Relaxed surfaces of VCoGe (Pnma)

Miller indices refer to the conventional cell with roughly a = 6.1 Å, b = 3.7 Å, c = 7.0 Å. A slab's termination, or an adsorbate's site, needn't be the most stable one. Unless it was free, the lattice is the bulk crystal's, which may come from another functional.

A (210) slab (24 Co, 24 Ge and 24 V atoms), relaxed in r2SCAN:
72
Lattice="6.9133 0 0 0 9.6711 0 0 0 27.4836" pbc="T T F"
Ge 0.845 0.201 7.167
Ge 2.611 5.037 7.167
V 2.04 2.517 7.662
V 1.417 7.352 7.662
Co 0.424 4.546 7.913
Co 3.033 9.381 7.913
Co 6.594 2.04 8.112
Co 3.776 6.876 8.112
Ge 4.296 1.602 8.356
V 4.764 4.153 8.419
Ge 6.073 6.438 8.356
V 5.606 8.989 8.419
V 1.344 0.648 9.712
V 2.112 5.483 9.712
Ge 0.819 3.192 9.751
Ge 2.637 8.027 9.751
Co 3.091 2.709 10.132
Co 0.366 7.545 10.132
Co 3.862 0.23 10.342
Co 6.508 5.066 10.342
V 5.514 2.252 10.667
V 4.856 7.088 10.667
Ge 4.258 4.574 10.882
Ge 6.112 9.41 10.882
Ge 2.615 1.33 11.945
Ge 0.841 6.166 11.945
V 1.332 3.643 12.161
V 2.125 8.478 12.161
Co 0.37 0.898 12.482
Co 3.087 5.733 12.482
Co 3.809 3.169 12.701
Co 6.56 8.005 12.701
V 4.765 0.448 13.047
V 5.605 5.283 13.047
Ge 6.073 2.731 13.172
Ge 4.297 7.566 13.172
Ge 2.616 4.319 14.312
Ge 0.84 9.155 14.312
V 2.148 1.767 14.437
V 1.309 6.603 14.437
Co 0.353 3.881 14.783
Co 3.104 8.716 14.783
Co 6.544 1.317 15.002
Co 3.826 6.153 15.002
V 4.789 3.408 15.323
V 5.581 8.243 15.323
Ge 4.298 0.884 15.539
Ge 6.072 5.72 15.539
Ge 0.801 2.476 16.602
Ge 2.655 7.312 16.602
V 2.057 4.798 16.817
V 1.399 9.634 16.817
Co 3.051 1.985 17.142
Co 0.405 6.82 17.142
Co 6.547 4.341 17.352
Co 3.823 9.177 17.352
Ge 4.276 3.858 17.732
Ge 6.094 8.694 17.732
V 5.569 1.567 17.772
V 4.801 6.403 17.772
Ge 2.616 0.613 19.128
V 1.307 2.897 19.065
Ge 0.84 5.448 19.128
V 2.15 7.733 19.065
Co 0.319 0.175 19.372
Co 3.137 5.01 19.372
Co 3.88 2.504 19.571
Co 6.49 7.34 19.571
V 5.497 4.534 19.821
V 4.873 9.369 19.821
Ge 6.068 2.013 20.317
Ge 4.302 6.849 20.317

A (111) slab (32 Co, 32 Ge and 32 V atoms), relaxed in r2SCAN:
96
Lattice="9.1304 0 0 -1.2858 11.8182 0 0 0 25.8162" pbc="T T F"
Co 6.504 5.003 7.424
Co 1.296 10.912 7.424
V 3.486 1.345 7.944
Co 2.996 3.927 7.858
V 7.408 7.254 7.944
Co 6.919 9.836 7.858
Ge 5.226 3.138 8.009
Ge 0.018 9.047 8.009
Ge 7.483 0.191 8.158
Ge 2.275 6.1 8.158
V 4.799 5.784 8.597
V -0.41 11.693 8.597
V 8.03 2.558 8.733
V 2.822 8.468 8.733
Ge 1.423 2.386 8.758
Ge 5.345 8.295 8.758
Ge 8.274 5.131 8.89
Ge 3.066 11.04 8.89
Co 1.199 4.513 9.582
Co 5.121 10.422 9.582
V 5.707 1.261 9.742
V 0.499 7.17 9.742
Co 6.276 4.151 9.877
Co 1.068 10.06 9.877
Co 2.888 0.834 10.071
V 3.541 3.608 10.137
Co 6.811 6.743 10.071
V 7.463 9.517 10.137
Co 8.054 0.393 10.471
Co 2.846 6.302 10.471
Ge 4.979 5.592 11.131
Ge -0.229 11.501 11.131
Ge 7.513 2.553 11.174
Ge 2.305 8.462 11.174
V 0.954 2.319 11.368
V 4.876 8.229 11.368
V 8.3 5.005 11.563
V 3.092 10.914 11.563
Ge 4.192 1.701 11.811
Ge 1.746 4.745 11.795
Ge 8.114 7.61 11.811
Ge 5.668 10.655 11.795
Co 6.35 0.983 12.455
Co 1.141 6.892 12.455
V 5.694 3.651 12.636
V 0.486 9.56 12.636
Co 2.351 0.628 12.777
Co 6.273 6.537 12.777
Co 2.963 3.201 13.039
Co 6.885 9.11 13.039
V 8.751 0.179 13.18
V 3.542 6.088 13.18
Co 8.095 2.847 13.361
Co 2.887 8.756 13.361
Ge 1.122 2.128 14.005
Ge 7.491 4.993 14.021
Ge 5.044 8.037 14.005
Ge 2.282 10.902 14.021
V 0.936 4.733 14.253
V 4.859 10.642 14.253
V 4.36 1.51 14.448
V 8.282 7.419 14.448
Ge 6.931 1.276 14.642
Ge 1.723 7.185 14.642
Ge 4.257 4.147 14.685
Ge -0.951 10.056 14.685
Co 6.39 3.436 15.345
Co 1.182 9.346 15.345
V 1.773 0.221 15.679
Co 2.425 2.996 15.745
V 5.695 6.13 15.679
Co 6.348 8.905 15.745
Co 2.96 5.588 15.939
Co 6.883 11.497 15.939
V 8.737 2.568 16.074
V 3.529 8.477 16.074
Co 8.038 5.225 16.234
Co 2.829 11.134 16.234
Ge 0.962 4.607 16.926
Ge 4.885 10.516 16.926
V 6.415 1.271 17.083
Ge 3.891 1.443 17.058
V 1.207 7.18 17.083
Ge 7.814 7.352 17.058
V 4.438 3.954 17.219
V -0.771 9.863 17.219
Ge 6.961 3.638 17.658
Ge 1.753 9.547 17.658
Ge 0.088 0.691 17.807
Ge 4.01 6.601 17.807
V 1.828 2.484 17.872
V 5.751 8.393 17.872
Co 6.24 5.811 17.959
Co 1.032 11.72 17.959
Co 2.732 4.735 18.392
Co 6.655 10.644 18.392
